Relaxed structures: P-3m1 La2O2Se(01-11) on P-3m1 La2O2S(01-11)

1 cell of La2O2Se(01-11) on 1 of La2O2S(01-11), with [2-1-10] along [2-1-10]; the film is strained by −0.8% and −2.6% in the plane and +1.2% along its normal. The learned potential PET-MAD placed the film on the substrate, for up to three pairs of terminations. DFT then relaxed up to 6 Å on each side of the interface, with the rest of the substrate held and the rest of the film rigid, and the same atoms of each slab alone.

The interface (24 La, 24 O, 6 S and 6 Se atoms), relaxed in r2SCAN+rVV10:
60
Lattice="4.0424 0 0 2.0212 7.7653 0 0 0 50.4" pbc="T T F"
O 4.039 3.503 7.195
La 2.016 2.421 7.729
S 4.04 0.064 7.779
La 4.04 5.593 8.145
O 2.02 4.558 8.896
O 2.019 1.907 10.067
La 4.04 0.809 10.798
S 4.04 6.313 11.006
La 2.02 4.046 11.195
O 4.042 2.962 11.906
O 4.042 0.321 13.186
La 4.042 6.994 13.942
S 2.021 4.735 14.108
La 4.042 2.476 14.275
O 2.021 1.384 15.03
O 4.042 6.508 16.311
La 2.021 5.415 17.067
S 4.042 3.157 17.233
La 2.021 0.898 17.4
O 2.021 7.571 18.155
O 2.022 4.95 19.437
La 4.043 3.861 20.187
S 2.022 1.604 20.356
La 2.022 7.115 20.523
O 4.044 6.026 21.271
O 4.044 3.396 22.555
La 2.023 2.307 23.316
S 4.044 0.058 23.496
La 4.044 5.556 23.631
O 2.023 4.466 24.398
O 2.023 1.863 25.701
La 4.045 0.805 26.484
Se 4.045 6.285 26.662
La 2.024 3.986 26.784
O 4.045 2.927 27.572
O 4.045 0.35 28.896
La 4.045 7.056 29.698
Se 2.024 4.76 29.84
La 4.045 2.464 29.978
O 2.024 1.405 30.779
O 4.045 6.581 32.103
La 2.024 5.521 32.897
Se 4.045 3.227 33.039
La 2.024 0.932 33.183
O 2.024 7.638 33.978
O 2.024 5.061 35.306
La 4.045 4.001 36.1
Se 2.024 1.707 36.243
La 2.024 7.178 36.387
O 4.045 6.118 37.181
O 4.045 3.541 38.51
La 2.023 2.483 39.251
Se 4.043 0.169 39.405
La 4.042 5.647 39.607
O 2.022 4.593 40.387
O 2.024 1.968 41.562
La 4.043 0.951 42.343
La 2.019 4.068 42.751
Se 4.042 6.455 42.82
O 4.043 3.007 43.304

The slab of P-3m1 La2O2S(01-11) alone (12 La, 12 O and 6 S atoms), relaxed in r2SCAN+rVV10:
30
Lattice="4.0424 0 0 2.0212 7.7653 0 0 0 30.24" pbc="T T F"
O 4.039 3.503 6.644
S 4.04 0.064 7.228
La 2.016 2.421 7.177
La 4.04 5.593 7.594
O 2.02 4.558 8.345
O 2.019 1.907 9.516
La 4.04 0.809 10.246
S 4.04 6.313 10.455
La 2.02 4.046 10.644
O 4.042 2.962 11.354
O 4.042 0.321 12.635
La 4.042 6.994 13.391
S 2.021 4.735 13.557
La 4.042 2.476 13.724
O 2.021 1.384 14.479
O 4.042 6.508 15.76
La 2.021 5.415 16.515
S 4.042 3.157 16.682
La 2.021 0.898 16.848
O 2.021 7.571 17.604
O 2.022 4.953 18.885
La 4.043 3.854 19.611
S 2.022 1.592 19.799
La 2.022 7.094 20.011
O 4.044 5.999 20.749
O 4.043 3.325 21.92
La 2.022 2.283 22.673
S 4.043 0.052 23.022
La 4.044 5.462 23.082
O 2.023 4.383 23.628

The strained slab of P-3m1 La2O2Se(01-11) alone (12 La, 12 O and 6 Se atoms), relaxed in r2SCAN+rVV10:
30
Lattice="4.0424 0 0 2.0212 7.7653 0 0 0 30.72" pbc="T T F"
O 2.024 2.022 6.661
La 4.046 0.962 7.222
Se 4.046 6.348 7.18
La 2.025 4.08 7.623
O 4.046 3.058 8.409
O 4.045 0.421 9.592
La 4.046 7.131 10.368
Se 2.025 4.838 10.582
La 4.046 2.532 10.729
O 2.025 1.462 11.493
O 4.045 6.664 12.818
La 2.024 5.604 13.612
Se 4.045 3.31 13.755
La 2.024 1.015 13.898
O 2.024 7.721 14.693
O 2.024 5.144 16.021
La 4.045 4.085 16.815
Se 2.024 1.79 16.958
La 2.024 7.261 17.102
O 4.045 6.201 17.896
O 4.045 3.624 19.225
La 2.023 2.566 19.966
Se 4.043 0.252 20.12
La 4.042 5.73 20.322
O 2.022 4.677 21.102
O 2.024 2.051 22.277
La 4.043 1.035 23.058
La 2.019 4.152 23.466
Se 4.042 6.538 23.535
O 4.043 3.09 24.019
